Relaxed structures from a DFT study of the aqueous oxidation of the Ge-H bond of Ge(SiH3)2F-H (a cluster model of SiGe) by peracetic acid; 3 further explicit waters

They can include metastable forms and fragments. Learned potentials proposed many of the starting structures.

The reactants' complex (2 C, 1 F, 1 Ge, 17 H, 6 O and 2 Si atoms, singlet), relaxed in B3LYP-D4 in a continuum of water:
29
pbc="F F F"
F -0.672 -0.292 -3.24
Ge -1.058 -0.215 -1.427
Si -1.547 2.109 -1.127
Si -2.843 -1.802 -1.225
H 0.285 -0.702 -0.87
O 2.36 -0.849 1.863
O 2.764 -0.813 0.492
C 2.658 0.414 -0.061
C 3.147 0.401 -1.476
O 2.232 1.385 0.532
O -1.473 -0.166 1.226
O 0.215 1.536 2.452
O 0.175 -2.28 1.691
H -0.519 2.761 -0.28
H -2.876 2.254 -0.482
H -1.579 2.78 -2.453
H -3.33 -2.182 -2.576
H -3.963 -1.2 -0.459
H -2.373 -3.019 -0.518
H 1.522 -1.42 1.811
H 4.045 1.037 -1.534
H 2.369 0.847 -2.113
H 3.387 -0.611 -1.821
H -0.065 2.46 2.365
H -0.914 0.507 1.702
H -2.368 -0.066 1.582
H 0.993 1.453 1.857
H -0.039 -2.727 2.524
H -0.534 -1.601 1.564

The products' complex (2 C, 1 F, 1 Ge, 17 H, 6 O and 2 Si atoms, singlet), relaxed in B3LYP-D4 in a continuum of water:
29
pbc="F F F"
F -0.76 -1.697 -2.456
Ge -0.612 -0.627 -0.948
Si -2.81 0.304 -0.706
Si 0.593 -2.03 0.587
H 0.649 1.82 -0.598
O 0.462 0.671 -1.651
O 0.729 2.495 0.165
C 0.148 2.022 1.244
C 0.214 2.921 2.439
O -0.413 0.92 1.25
O 1.687 -2.669 -3.27
O 2.861 -0.434 -2.196
O -1.978 -0.026 3.351
H -3.375 -0.147 0.587
H -2.694 1.781 -0.739
H -3.665 -0.167 -1.823
H 0.92 -3.318 -0.073
H 1.839 -1.327 0.975
H -0.255 -2.274 1.777
H 1.374 0.314 -1.844
H -0.32 3.857 2.211
H 1.263 3.181 2.645
H -0.237 2.437 3.313
H 1.861 -3.493 -2.789
H 0.768 -2.427 -3.03
H 3.33 -0.662 -1.379
H 2.54 -1.297 -2.561
H -2.711 -0.452 2.883
H -1.406 0.324 2.633

An intermediate (2 C, 1 F, 1 Ge, 17 H, 6 O and 2 Si atoms, singlet), relaxed in B3LYP-D4 in a continuum of water:
29
pbc="F F F"
F 1.939 1.996 1.488
Ge 0.601 0.724 2.032
Si -1.279 2.061 1.398
Si 1.583 -1.102 0.835
H 0.957 0.77 3.529
O 0.038 1.842 -2.455
O 0.212 0.488 -2.881
C -0.464 -0.4 -2.121
C -0.355 -1.78 -2.692
O -1.084 -0.085 -1.125
O 2.22 2.407 -1.136
O -1.113 -0.808 2.873
O -2.342 -1.797 0.665
H -1.566 2.982 2.531
H -0.937 2.876 0.208
H -2.486 1.246 1.135
H 0.682 -2.275 0.755
H 1.948 -0.663 -0.534
H 2.826 -1.495 1.55
H 2.133 2.253 -0.164
H -0.227 -2.496 -1.87
H -1.305 -2.005 -3.203
H 0.469 -1.862 -3.412
H 2.961 1.848 -1.416
H 0.893 2.021 -1.936
H -2.089 -2.712 0.467
H -0.73 -1.527 3.4
H -1.576 -1.25 2.112
H -1.908 -1.257 -0.034
